Relaxed point defects in HfSiO4 (I41/amd)

Each is one defect in a periodic cell, named by the atoms that it adds and removes. Nearby atoms may have rearranged, and its site needn't be the most stable one. Unless it was free, the lattice is the bulk crystal's, which may come from another functional.

One interstitial He atom (HeHf8O32Si8), relaxed in r2SCAN with the lattice free:
49
Lattice="0.0083 -6.5897 5.9629 6.6058 0 -5.9538 13.2116 13.1795 -11.9075" pbc="T T T"
O 16.8 10.358 -13.74
He 14.863 10.068 -13.396
O 17.744 8.228 -12.225
O 15.306 8.252 -12.24
Si 16.518 8.25 -11.16
Hf 13.198 11.558 -11.175
O 13.242 7.042 -10.751
O 13.22 9.471 -10.754
O 16.496 7.045 -10.072
Hf 16.537 4.968 -9.654
Si 13.23 8.257 -9.674
O 11.976 5.014 -9.282
O 14.418 4.907 -9.201
O 12.007 8.23 -8.608
O 14.441 8.271 -8.595
Si 13.149 4.966 -8.173
Hf 9.937 8.248 -8.187
O 9.912 3.75 -7.763
O 9.909 6.177 -7.768
O 12.935 3.768 -7.089
O 13.224 6.183 -7.102
Hf 13.191 1.659 -6.688
Si 9.905 4.966 -6.684
O 11.121 1.64 -6.268
O 8.688 1.681 -6.281
O 8.684 4.957 -5.61
O 11.104 5.003 -5.587
Si 9.898 1.667 -5.201
Hf 6.615 4.96 -5.2
O 6.632 0.455 -4.803
O 6.591 2.883 -4.787
O 9.887 0.452 -4.124
O 9.909 2.882 -4.122
Hf 9.908 -1.629 -3.722
Si 6.61 1.66 -3.715
O 5.419 -1.587 -3.335
O 7.839 -1.633 -3.311
O 5.384 1.638 -2.65
O 7.823 1.663 -2.635
Si 6.618 -1.624 -2.237
Hf 3.302 1.673 -2.232
O 3.298 -0.406 -1.819
O 6.611 -2.84 -1.159
O 6.614 -0.412 -1.154
Hf 6.615 -4.917 -0.735
Si 3.374 -1.623 -0.748
O 2.105 -1.683 0.28
O 4.546 -1.575 0.36
O 3.326 -3.707 1.82
